Relaxed structures from a DFT study of the reaction Si-H + HCl → Si-Cl + H2 of one molecule with one Si-H bond in hydrogenated amorphous silicon carbonitride (SiCN:H) with 39% H (modelled as Si36N22C28H54)

They can include metastable forms, forms that only their symmetry keeps from distorting, and reference structures, such as a clean host or a free molecule. Many lattices were held, and may come from another functional. Learned potentials proposed many of the starting structures, and made any amorphous part.

A cell of the film with the gas or its products, at a minimum along the reaction's path (28 C, 1 Cl, 55 H, 22 N and 36 Si atoms), relaxed in r2SCAN+rVV10:
142
Lattice="11.2505 -0.0813 -0.3651 -0.0861 11.3931 0.3412 -0.3669 0.3356 11.7494" pbc="T T T"
Si 7.059 0.367 -0.092
H 9.224 2.781 0.051
C 9.499 3.844 0.06
Si 10.945 8.019 0.12
H 3.549 0.787 0.28
H 6.066 1.403 0.307
H 0.135 5.862 0.302
Si 3.965 6.287 0.347
Si 2.497 8.647 0.349
Si 5.401 8.966 0.378
H 9.236 9.577 0.425
N 9.45 8.623 0.688
Si 8.143 7.482 0.926
N 0.97 9.251 0.863
N 2.582 7.073 1.035
H 9.6 4.16 1.099
N -0.04 6.462 1.107
N 3.881 9.396 1.146
H 5.99 5.128 1.255
C 6.596 8.316 1.644
C 5.138 5.659 1.698
H 8.899 11.105 1.666
C 7.823 11.264 1.81
H 9.697 6.237 1.999
H 7.829 0.733 2.145
Si 1.324 6.677 2.148
H 4.566 4.917 2.274
N 8.756 6.547 2.26
Si 0.904 9.537 2.555
Si 7.092 9.791 2.735
Si 5.722 7.052 2.823
H 9.277 9.306 2.817
H -0.091 10.601 2.784
H 5.206 11.344 2.805
Si 3.919 9.308 2.917
H 11.008 4.526 3.018
N 0.528 7.947 3.119
H 1.91 1.146 3.305
N 2.115 5.67 3.274
H 4.134 2.916 3.411
N 2.383 9.93 3.388
C 5.388 10.409 3.363
N 4.194 7.655 3.539
H 9.665 1.012 3.554
H 9.363 4.224 3.561
H 1.761 4.805 3.679
C 8.585 9.182 3.674
Si 8.573 7.305 3.837
C 10.419 4.168 3.864
H 10.652 3.113 4.017
N 6.914 6.826 4.087
C 1.795 0.902 4.366
H 5.243 1.98 4.439
Si 3.062 6.611 4.421
H 5.399 10.689 4.419
C 9.323 0.606 4.511
C 4.394 2.678 4.451
H 8.261 0.862 4.629
H 6.055 4.805 4.582
H 0.788 1.229 4.654
Si 0.313 7.971 4.832
Si 1.779 10.492 4.929
H 6.568 6.649 5.022
Si 9.506 10.146 4.956
C 10.01 6.959 5.114
H 9.866 1.121 5.313
Si 2.914 1.991 5.319
C 0.076 9.801 5.323
Si 4.949 4.231 5.355
Si 10.505 5.182 5.429
N 1.917 7.498 5.397
N 1.868 3.326 5.515
N 3.648 5.41 5.558
H 0.935 3.005 5.76
Cl 5.71 8.695 5.982
H 8.269 4.497 6.125
Si 2.299 4.661 6.481
H 5.289 9.883 6.514
C 9.268 4.453 6.584
H 7.94 9.253 6.601
C 9.015 9.479 6.634
C 2.422 10.008 6.62
N 0.738 5.296 6.718
H 6.361 2.917 6.807
H 9.503 3.394 6.772
Si 9.889 7.824 6.847
H 4.952 10.989 6.806
N 3.41 1.415 6.923
C 5.549 3.632 7.03
Si 2.126 8.1 6.999
H 6.77 5.999 7.078
Si 0.605 9.986 7.146
H 0.659 6.003 7.454
Si 3.583 11.09 7.49
H 8.924 0.568 7.583
H 4.256 7.456 7.656
C 0.429 8.224 7.806
Si 4.164 2.716 7.888
H 6.29 8.384 8.012
C 2.99 4.177 8.145
Si 6.336 4.982 8.086
Si 9.319 10.559 8.113
N 9.017 7.014 8.154
C 3.316 7.436 8.223
Si 9.235 5.268 8.253
H 6.388 11.137 8.457
H 2.095 3.847 8.699
C -0.061 10.678 8.754
H 6.003 1.777 9.022
H 10.524 4.977 8.956
N 6.026 8.581 8.979
H 7.988 3.411 9.11
C 7.809 4.497 9.132
Si 3.579 5.711 9.084
N 3.777 10.478 9.085
N 5.32 5.81 9.22
H 0.281 11.628 9.179
C 4.953 1.869 9.329
Si 0.45 8.957 9.525
Si 6.619 10.128 9.524
Si 3.511 8.746 9.575
C 8.431 9.784 9.559
Si 8.853 7.922 9.672
Si 5.919 7.23 10.061
H 4.949 2.565 10.179
N 10.525 8.129 10.182
Si 4.231 11.63 10.325
N 1.967 8.933 10.372
H 8.958 10.258 10.393
H 2.476 1.718 10.517
H 7.653 1.35 10.713
C 2.953 5.405 10.828
Si 7.747 5.062 10.912
H 1.854 5.408 10.862
C 7.638 6.976 10.903
C 2.868 0.824 11.023
H 3.27 4.37 11.025
C 4.499 7.926 11.021
C 5.715 10.723 11.094
H 10.103 4.262 11.313
H 1.954 11.515 11.467
H 6.508 4.552 11.557

A cell of the film with the gas or its products, at a minimum along the reaction's path (28 C, 1 Cl, 55 H, 22 N and 36 Si atoms), relaxed in r2SCAN+rVV10:
142
Lattice="11.2505 -0.0813 -0.3651 -0.0861 11.3931 0.3412 -0.3669 0.3356 11.7494" pbc="T T T"
Si 7.051 0.322 -0.11
H 9.14 2.722 0.059
C 9.418 3.785 0.075
Si 10.902 7.941 0.141
H 3.511 0.752 0.27
H 6.089 1.384 0.294
H 0.091 5.784 0.331
Si 3.949 6.241 0.364
Si 2.45 8.581 0.351
Si 5.355 8.923 0.388
H 9.196 9.498 0.451
N 9.409 8.542 0.706
N 11.167 6.306 0.771
Si 8.089 7.418 0.941
N 0.925 9.18 0.872
N 2.545 7.006 1.038
H 9.511 4.094 1.117
N 3.825 9.331 1.146
H 5.978 5.12 1.319
C 6.559 8.275 1.641
H 8.917 11.052 1.617
C 5.115 5.646 1.748
C 7.845 11.216 1.771
H 7.865 0.685 2.108
H 9.579 6.121 2.075
Si 1.29 6.617 2.161
H 4.541 4.9 2.315
N 8.65 6.485 2.306
Si 0.869 9.477 2.563
H 5.191 11.259 2.582
Si 7.081 9.759 2.695
H 9.27 9.272 2.817
H -0.127 10.542 2.788
Si 5.685 7.056 2.869
Si 3.884 9.284 2.917
H 10.96 4.524 3.012
N 0.49 7.89 3.131
C 5.37 10.396 3.249
H 1.962 1.052 3.284
N 2.096 5.631 3.293
H 4.127 2.935 3.393
N 2.343 9.873 3.4
H 9.943 0.877 3.492
H 9.348 4.11 3.581
N 4.17 7.655 3.61
H 1.764 4.751 3.685
C 8.564 9.155 3.661
C 10.41 4.122 3.864
Si 8.519 7.29 3.871
H 10.717 3.083 4.004
N 6.842 6.921 4.181
H 8.374 0.914 4.304
H 5.375 10.807 4.256
C 9.407 0.576 4.4
C 1.832 0.844 4.351
H 5.283 2.006 4.375
C 4.416 2.678 4.421
Si 3.024 6.579 4.45
H 0.841 1.222 4.623
H 6.043 4.85 4.617
Si 0.268 7.923 4.841
Si 9.474 10.114 4.947
Si 1.741 10.436 4.946
C 9.967 6.912 5.126
H 6.443 6.992 5.113
H 9.852 1.109 5.251
Si 2.978 1.915 5.297
C 0.032 9.75 5.334
Si 4.94 4.224 5.356
Si 10.475 5.13 5.433
N 1.864 7.449 5.415
N 1.899 3.219 5.559
N 3.614 5.373 5.575
H 0.975 2.878 5.812
H 6.823 0.988 6.065
H 7.399 1.46 6.072
H 8.236 4.465 6.126
Cl 5.325 10.263 6.423
Si 2.285 4.588 6.493
C 9.234 4.408 6.588
H 7.863 9.226 6.578
C 8.943 9.44 6.623
N 0.715 5.218 6.712
C 2.339 9.957 6.651
H 6.361 2.939 6.804
H 9.458 3.346 6.777
N 3.55 1.293 6.867
Si 9.835 7.776 6.853
C 5.531 3.622 7.031
Si 2.059 8.048 7.017
H 6.737 5.994 7.084
Si 0.542 9.935 7.163
H 0.635 5.907 7.466
Si 3.594 10.956 7.469
H 8.896 0.517 7.626
H 4.209 7.415 7.638
C 0.367 8.165 7.821
Si 4.185 2.647 7.874
H 6.249 8.385 7.987
Si 6.305 4.964 8.082
Si 9.257 10.499 8.126
C 2.979 4.1 8.153
N 8.967 6.969 8.162
C 3.275 7.386 8.22
Si 9.199 5.224 8.258
H 6.395 11.192 8.59
H 2.09 3.762 8.712
C -0.125 10.611 8.772
H 10.49 4.939 8.96
N 5.982 8.556 8.956
H 5.991 1.733 9.066
H 7.933 3.368 9.096
C 7.77 4.456 9.129
Si 3.554 5.65 9.089
N 3.753 10.425 9.09
N 5.289 5.78 9.217
H 0.204 11.565 9.197
C 4.934 1.824 9.344
Si 0.398 8.895 9.539
Si 3.472 8.696 9.581
C 8.39 9.717 9.58
Si 6.584 10.095 9.556
Si 8.814 7.863 9.69
Si 5.884 7.201 10.05
H 4.899 2.529 10.186
N 10.486 8.054 10.201
Si 4.199 11.585 10.327
N 1.925 8.877 10.372
H 8.934 10.198 10.401
H 2.43 1.664 10.505
H 7.634 1.269 10.659
C 2.956 5.342 10.847
Si 7.683 5.011 10.91
H 1.859 5.308 10.903
C 7.59 6.924 10.909
C 2.829 0.776 11.017
H 3.309 4.316 11.034
C 4.468 7.884 11.021
C 5.668 10.676 11.12
H 10.029 4.201 11.34
H 6.431 4.51 11.54
H 1.922 11.461 11.47

A cell of the film after the reaction, with the volatile product taken out (28 C, 1 Cl, 53 H, 22 N and 36 Si atoms), relaxed in r2SCAN+rVV10:
140
Lattice="11.2505 -0.0813 -0.3651 -0.0861 11.3931 0.3412 -0.3669 0.3356 11.7494" pbc="T T T"
Si 7.036 0.304 -0.049
H 9.133 2.699 0.118
C 9.413 3.761 0.126
Si 10.908 7.916 0.18
H 3.504 0.71 0.321
H 6.063 1.355 0.357
H 0.099 5.759 0.372
Si 3.958 6.216 0.398
Si 2.455 8.554 0.387
Si 5.36 8.895 0.43
H 9.201 9.473 0.491
N 9.414 8.516 0.745
N 0.931 9.154 0.909
Si 8.096 7.391 0.98
N 2.549 6.977 1.07
H 9.501 4.079 1.166
N -0.078 6.361 1.176
N 3.828 9.301 1.185
H 5.982 5.091 1.359
C 6.566 8.244 1.681
H 8.908 11.043 1.675
C 5.119 5.618 1.785
C 7.834 11.197 1.831
H 9.592 6.101 2.115
H 7.844 0.655 2.181
Si 1.297 6.592 2.2
H 4.54 4.874 2.349
N 8.661 6.46 2.346
Si 0.874 9.455 2.6
Si 7.082 9.727 2.741
H 5.193 11.252 2.698
H -0.125 10.518 2.825
Si 5.691 7.027 2.908
H 9.276 9.251 2.864
Si 3.885 9.255 2.953
H 10.982 4.466 3.059
N 0.499 7.867 3.169
H 1.924 1.05 3.336
N 2.102 5.605 3.332
C 5.371 10.349 3.307
H 4.122 2.88 3.435
N 2.347 9.857 3.436
H 9.633 0.955 3.63
H 9.352 4.108 3.616
N 4.174 7.628 3.647
H 1.771 4.724 3.724
C 8.568 9.13 3.706
C 10.411 4.089 3.909
Si 8.526 7.262 3.912
H 10.682 3.041 4.06
N 6.848 6.89 4.22
H 5.375 10.693 4.338
C 1.803 0.826 4.401
H 5.259 1.946 4.436
C 4.402 2.632 4.468
Si 3.033 6.552 4.487
C 9.292 0.544 4.586
H 6.047 4.798 4.642
H 8.234 0.803 4.715
H 0.806 1.183 4.684
Si 0.275 7.9 4.88
Si 9.467 10.083 5.006
Si 1.744 10.418 4.981
H 6.451 6.94 5.154
C 9.977 6.883 5.165
Si 2.948 1.9 5.346
H 9.845 1.05 5.388
Si 4.944 4.18 5.39
C 0.034 9.732 5.375
Si 10.484 5.103 5.474
N 1.873 7.426 5.453
N 1.884 3.22 5.58
N 3.628 5.346 5.612
H 0.956 2.889 5.83
H 8.251 4.427 6.172
Si 2.29 4.573 6.529
Cl 5.41 10.491 6.503
C 9.249 4.375 6.632
H 7.869 9.162 6.622
C 8.947 9.383 6.672
C 2.365 9.935 6.681
H 6.363 2.858 6.83
H 9.479 3.313 6.814
N 0.723 5.204 6.757
N 3.486 1.295 6.931
Si 9.85 7.738 6.896
C 5.544 3.564 7.061
H 6.757 5.938 7.107
Si 2.075 8.027 7.052
Si 0.558 9.914 7.201
H 0.642 5.899 7.504
Si 3.595 10.964 7.514
H 8.856 0.469 7.632
H 4.224 7.401 7.675
Si 4.175 2.626 7.917
C 0.383 8.144 7.857
H 6.271 8.389 8.024
Si 6.322 4.917 8.113
C 2.987 4.088 8.186
N 8.986 6.928 8.208
Si 9.251 10.462 8.159
Si 9.213 5.183 8.303
C 3.289 7.37 8.255
H 2.099 3.751 8.748
H 6.427 11.203 8.686
C -0.127 10.59 8.804
H 10.501 4.893 9.011
N 5.988 8.549 8.991
H 5.985 1.725 9.123
H 7.946 3.331 9.146
Si 3.569 5.633 9.119
N 3.757 10.409 9.129
C 7.779 4.418 9.171
N 5.305 5.758 9.236
H 0.197 11.545 9.231
C 4.925 1.806 9.392
Si 3.482 8.679 9.616
Si 0.406 8.872 9.575
C 8.401 9.686 9.627
Si 6.598 10.079 9.618
Si 8.826 7.83 9.73
Si 5.895 7.18 10.076
H 4.877 2.509 10.235
N 10.497 8.027 10.24
N 1.933 8.855 10.408
H 8.959 10.166 10.438
Si 4.2 11.562 10.373
H 2.43 1.638 10.558
H 7.617 1.26 10.724
Si 7.684 4.983 10.949
H 1.875 5.282 10.931
C 2.972 5.319 10.877
C 7.597 6.896 10.945
C 2.827 0.745 11.063
H 3.327 4.293 11.062
C 4.479 7.86 11.054
C 5.668 10.654 11.174
H 10.026 4.171 11.395
H 1.919 11.43 11.505
H 6.427 4.487 11.572

A cell of the film with the gas or its products, at a minimum along the reaction's path (28 C, 1 Cl, 55 H, 22 N and 36 Si atoms), relaxed in r2SCAN+rVV10:
142
Lattice="11.5693 0.2679 -0.4327 0.2692 11.4984 0.0281 -0.4302 0.0328 11.6362" pbc="T T T"
C 7.874 11.135 0.111
Si 8.822 1.05 0.31
H 8.27 3.461 0.273
C 5.367 6.949 0.305
N 4.958 3.03 0.379
H 0.398 3.505 0.551
H 0.476 5.403 0.572
H 11.411 8.504 0.711
H 3.561 9.781 0.688
C 0.183 2.461 0.763
Si 3.411 3.721 0.931
C 8.015 2.656 0.981
H 11.018 2.754 1.134
Si 3.67 6.832 1.064
H 6.142 6.87 1.074
C 0.725 8.885 1.115
H 4.78 10.863 1.068
C 5.048 0.298 1.226
Si 1.764 1.552 1.176
Si 0.347 10.716 1.183
C 10.17 0.344 1.545
Si 6.27 3.129 1.546
Si 6.974 11.073 1.81
N 1.784 11.461 1.829
H 10.717 1.233 1.888
H 8.578 2.909 1.898
H 6.418 4.561 1.924
C 3.359 5.238 1.948
C 2.901 2.448 2.258
H 4.058 8.955 2.296
H 11.56 6.898 2.406
H 4.275 5.089 2.547
C 3.463 8.053 2.48
Si 4.308 1.288 2.594
Si 1.65 8.47 2.697
N 6.276 9.818 2.839
N 7.786 0.406 2.953
N 5.716 2.253 2.965
H 6.875 9.037 3.112
Si 9.682 11.3 3.216
H 9.627 9.812 3.277
Si 2.113 5.502 3.418
C 0.906 6.915 3.367
Si 2.115 11.352 3.509
H 5.627 6.777 3.655
N 1.456 9.798 3.808
C 3.647 0.11 3.897
Si 2.082 2.677 3.897
N 1.136 4.128 3.897
Si 6.868 1.464 3.987
Si 4.292 7.34 4.032
N 1.036 1.28 4.125
Si 5.335 10.399 4.236
H 7.302 3.64 4.279
H 0.632 7.044 4.424
N 7.723 2.785 4.643
N 3.333 5.931 4.638
H 10.759 5.734 4.674
H 1.178 9.512 4.734
N 10.536 11.742 4.782
Si 11.373 1.596 4.888
N 10.498 3.098 4.898
H 5.443 4.434 4.976
C 5.906 0.4 5.157
Si -0.023 4.23 5.235
H 9.538 8.663 5.238
C 4.732 8.824 5.16
C 3.221 2.79 5.432
Si 4.157 1.081 5.458
Si 4.056 4.552 5.498
H 8.558 5.606 5.54
H 3.845 9.121 5.74
Si 8.959 3.145 5.774
H 5.484 8.484 5.888
H 8.339 9.767 5.927
H 6.506 0.24 6.06
C 9.335 9.334 6.079
H 1.531 10.155 6.225
Si 10.656 10.643 6.221
H 0.795 8.531 6.309
C 8.654 4.884 6.359
N 0.933 4.221 6.681
N 0.734 1.457 6.79
H 1.487 5.068 6.821
C 0.793 9.536 6.757
N 3.806 0.298 6.945
Si 1.902 2.79 6.865
H 7.708 4.886 6.912
H 9.434 5.244 7.039
H 9.301 8.721 6.987
H 4.493 10.866 6.999
N 8.531 2.117 7.167
N 4.053 4.953 7.176
H 7.573 2.467 7.315
H 4.285 5.909 7.435
C 10.63 11.516 7.91
H 5.499 2.908 7.968
H 7.218 10.985 7.952
Cl 6.684 7.119 8.19
Si 0.331 0.853 8.344
H 2.885 8.656 8.308
Si 8.814 0.947 8.411
Si 4.32 3.739 8.378
Si 1.667 9.516 8.406
Si 3.294 0.791 8.495
C 2.815 2.627 8.477
H 0.735 6.102 8.712
N 7.754 11.355 8.734
H 11.259 5.022 8.762
C 2.05 11.277 8.89
H 6.603 8.125 9.023
H 10.849 6.697 9.216
H 9.252 8.651 9.164
H 5.574 1.123 9.318
Si 10.908 10.371 9.434
N 0.187 2.183 9.521
C 0.101 5.717 9.516
H 4.652 4.406 9.652
N 0.615 8.901 9.674
C 4.668 0.714 9.771
H 6.645 9.346 9.909
Si 1.784 2.71 10.046
C 9.399 9.383 9.974
H 5.163 11.154 10.002
H 8.516 2.681 10.078
Si 7.801 10.292 10.134
C 8.994 1.694 10.171
Si 10.797 1.852 10.435
H 3.571 9.474 10.631
Si 1.907 11.282 10.72
H 9.664 8.802 10.863
N 2.001 4.089 11.109
Si 1.048 5.547 11.098
C 0.043 11.306 11.085
H 6.35 0.221 11.24
H 5.094 6.184 11.206
Si 1.365 8.534 11.235
C 2.31 1.394 11.253
C 2.755 9.743 11.312
Si 4.147 1.414 11.432
N 2.002 6.946 11.44
H 5.064 7.944 11.434

A cell of the film with the gas or its products, at a minimum along the reaction's path (28 C, 1 Cl, 55 H, 22 N and 36 Si atoms), relaxed in r2SCAN+rVV10:
142
Lattice="11.5693 0.2679 -0.4327 0.2692 11.4984 0.0281 -0.4302 0.0328 11.6362" pbc="T T T"
H 5.582 7.942 0.017
C 7.832 11.088 0.006
Si 8.785 1.013 0.223
H 8.226 3.419 0.186
N 4.931 3.043 0.327
C 5.362 6.927 0.357
H 0.37 3.506 0.495
H 0.454 5.415 0.508
H 11.391 8.498 0.633
H 3.532 9.789 0.641
C 0.158 2.46 0.704
C 7.976 2.617 0.899
Si 3.381 3.722 0.88
Si 3.639 6.825 1.03
C 0.705 8.88 1.047
H 4.762 10.869 0.974
Si 1.739 1.55 1.116
H 10.992 2.747 1.073
H 6.079 6.677 1.147
H 8.418 7.816 1.084
Si 0.326 10.709 1.114
C 5.029 0.3 1.155
C 10.135 0.322 1.465
Si 6.247 3.116 1.489
H 8.93 7.964 1.607
Si 6.945 11.05 1.731
H 10.669 1.224 1.797
H 8.556 2.87 1.806
N 1.757 11.461 1.768
H 6.425 4.539 1.884
C 3.315 5.232 1.906
C 2.876 2.441 2.2
H 4.021 8.951 2.245
H 11.522 6.893 2.343
C 3.423 8.052 2.438
Si 4.281 1.276 2.531
H 4.233 5.082 2.502
Si 1.612 8.468 2.64
N 6.236 9.807 2.766
N 7.76 0.385 2.875
N 5.69 2.239 2.904
H 6.805 8.995 3.009
Si 9.659 11.288 3.147
H 9.617 9.802 3.228
C 0.865 6.913 3.309
Si 2.074 5.502 3.366
Si 2.083 11.35 3.448
H 5.584 6.77 3.607
N 1.411 9.8 3.744
C 3.618 0.101 3.838
Si 2.056 2.675 3.836
N 1.104 4.123 3.838
Si 6.847 1.447 3.916
Si 4.253 7.34 3.985
N 1.008 1.28 4.063
H 7.279 3.622 4.197
Si 5.309 10.39 4.172
H 0.583 7.045 4.364
N 7.7 2.772 4.572
H 10.729 5.732 4.61
N 3.291 5.934 4.59
H 1.121 9.52 4.668
N 10.514 11.741 4.715
Si 11.348 1.598 4.827
N 10.47 3.099 4.841
H 5.409 4.436 4.896
C 5.885 0.387 5.087
C 4.714 8.819 5.11
Si -0.052 4.23 5.174
H 9.533 8.65 5.191
Si 4.138 1.079 5.396
C 3.198 2.79 5.371
Si 4.029 4.553 5.433
H 8.535 5.607 5.453
Si 8.927 3.149 5.708
H 3.843 9.128 5.706
H 5.48 8.482 5.826
H 8.335 9.771 5.853
H 6.484 0.224 5.991
C 9.327 9.333 6.021
H 1.528 10.156 6.157
Si 10.649 10.644 6.155
C 8.623 4.896 6.282
H 0.795 8.535 6.251
N 0.906 4.226 6.619
N 0.715 1.462 6.726
C 0.79 9.542 6.694
Si 1.879 2.797 6.803
H 7.682 4.924 6.845
H 1.455 5.077 6.755
N 3.813 0.312 6.895
H 9.42 5.249 6.947
H 9.284 8.737 6.939
H 4.559 10.91 6.98
N 8.514 2.127 7.104
N 4.043 4.962 7.111
H 7.552 2.464 7.256
H 4.166 5.936 7.37
C 10.622 11.521 7.842
H 5.475 2.93 7.915
H 7.247 10.964 7.859
H 2.889 8.67 8.248
Si 0.319 0.859 8.283
Si 8.808 0.953 8.34
Si 4.292 3.756 8.322
Si 1.668 9.526 8.342
Si 3.282 0.811 8.437
C 2.788 2.642 8.417
N 7.75 11.361 8.65
H 11.247 5.035 8.698
H 0.738 6.106 8.651
C 2.041 11.289 8.829
H 10.851 6.715 9.148
H 9.275 8.636 9.104
H 5.559 1.158 9.258
Si 10.908 10.376 9.365
N 0.164 2.187 9.46
C 0.096 5.727 9.453
Cl 6.312 8.887 9.489
H 4.615 4.429 9.595
N 0.615 8.905 9.607
C 4.653 0.751 9.711
C 9.406 9.384 9.9
H 5.14 11.189 9.932
Si 1.76 2.716 9.989
H 8.493 2.669 10.016
Si 7.8 10.271 10.019
C 8.977 1.684 10.104
Si 10.778 1.851 10.374
H 3.573 9.477 10.594
Si 1.897 11.285 10.659
H 9.655 8.823 10.805
Si 1.033 5.553 11.04
C 0.032 11.309 11.02
N 1.976 4.09 11.056
C 2.29 1.4 11.194
H 5.089 6.275 11.153
Si 1.359 8.537 11.173
H 6.58 11.683 11.174
C 2.743 9.747 11.259
Si 4.127 1.431 11.371
N 1.994 6.948 11.383

A cell of the film after the reaction, with the volatile product taken out (28 C, 1 Cl, 53 H, 22 N and 36 Si atoms), relaxed in r2SCAN+rVV10:
140
Lattice="11.5693 0.2679 -0.4327 0.2692 11.4984 0.0281 -0.4302 0.0328 11.6362" pbc="T T T"
H 5.579 7.942 0.008
C 7.833 11.086 0.007
Si 8.785 1.013 0.223
H 8.226 3.42 0.187
N 4.931 3.043 0.328
C 5.362 6.928 0.353
H 0.371 3.505 0.495
H 0.453 5.414 0.507
H 11.392 8.498 0.637
H 3.532 9.788 0.641
C 0.159 2.459 0.705
C 7.976 2.617 0.899
Si 3.381 3.722 0.881
Si 3.641 6.825 1.03
C 0.706 8.88 1.048
H 4.762 10.869 0.974
Si 1.74 1.55 1.116
H 10.992 2.747 1.074
H 6.085 6.682 1.137
Si 0.327 10.709 1.115
C 5.029 0.301 1.155
C 10.136 0.322 1.465
Si 6.247 3.116 1.489
Si 6.944 11.052 1.732
H 10.669 1.224 1.797
H 8.555 2.868 1.807
N 1.757 11.46 1.769
H 6.425 4.539 1.883
C 3.316 5.232 1.906
C 2.876 2.442 2.201
H 4.023 8.95 2.246
H 11.523 6.896 2.346
C 3.425 8.052 2.438
Si 4.281 1.277 2.531
H 4.234 5.081 2.503
Si 1.615 8.468 2.641
N 6.237 9.808 2.768
N 7.76 0.387 2.875
N 5.69 2.24 2.904
H 6.807 8.997 3.014
Si 9.658 11.287 3.146
H 9.61 9.8 3.219
C 0.867 6.914 3.311
Si 2.075 5.502 3.367
Si 2.083 11.351 3.449
H 5.586 6.77 3.609
N 1.412 9.8 3.745
C 3.619 0.102 3.838
Si 2.056 2.675 3.837
N 1.104 4.123 3.838
Si 6.847 1.448 3.916
Si 4.255 7.34 3.986
N 1.008 1.28 4.064
H 7.278 3.623 4.198
Si 5.309 10.391 4.173
H 0.587 7.046 4.365
N 7.699 2.773 4.573
H 10.73 5.732 4.611
N 3.292 5.934 4.591
H 1.122 9.52 4.669
N 10.513 11.738 4.715
Si 11.347 1.597 4.827
N 10.47 3.099 4.841
H 5.409 4.435 4.898
C 5.885 0.388 5.088
C 4.715 8.819 5.11
Si -0.052 4.229 5.174
H 9.539 8.647 5.19
Si 4.138 1.079 5.396
C 3.198 2.79 5.371
Si 4.029 4.553 5.434
H 8.528 5.608 5.443
Si 8.927 3.152 5.707
H 3.844 9.129 5.706
H 5.481 8.483 5.827
H 8.337 9.765 5.852
H 6.484 0.226 5.992
C 9.33 9.329 6.021
H 1.528 10.156 6.159
Si 10.649 10.642 6.156
C 8.619 4.901 6.275
H 0.795 8.534 6.252
N 0.906 4.224 6.62
N 0.714 1.461 6.727
C 0.791 9.541 6.695
Si 1.879 2.796 6.804
H 7.676 4.927 6.837
H 1.455 5.075 6.756
N 3.814 0.312 6.895
H 9.413 5.262 6.939
H 9.286 8.732 6.938
H 4.562 10.911 6.981
N 8.515 2.13 7.105
N 4.043 4.962 7.112
H 7.552 2.465 7.256
H 4.166 5.936 7.371
C 10.621 11.52 7.842
H 5.474 2.929 7.914
H 7.244 10.971 7.86
Si 0.32 0.858 8.283
Si 8.809 0.955 8.34
Si 4.292 3.755 8.322
H 2.889 8.668 8.25
Si 1.668 9.525 8.343
Si 3.282 0.81 8.437
C 2.788 2.642 8.417
N 7.75 11.365 8.65
H 11.249 5.034 8.698
H 0.739 6.105 8.651
C 2.042 11.287 8.83
H 10.852 6.714 9.146
H 9.274 8.635 9.104
H 5.56 1.157 9.259
Si 10.907 10.375 9.366
N 0.165 2.185 9.462
C 0.097 5.726 9.452
Cl 6.306 8.896 9.479
H 4.616 4.428 9.596
N 0.614 8.904 9.608
C 4.653 0.751 9.712
C 9.403 9.383 9.899
H 5.139 11.19 9.933
Si 1.761 2.715 9.989
H 8.495 2.67 10.017
Si 7.798 10.272 10.017
C 8.977 1.685 10.104
Si 10.779 1.85 10.375
H 3.573 9.476 10.594
Si 1.898 11.284 10.66
H 9.651 8.823 10.806
Si 1.033 5.553 11.04
C 0.032 11.308 11.021
N 1.976 4.09 11.057
H 5.087 6.274 11.15
C 2.291 1.399 11.194
Si 1.359 8.536 11.174
H 6.578 11.679 11.176
C 2.743 9.746 11.259
Si 4.127 1.431 11.371
N 1.994 6.947 11.384
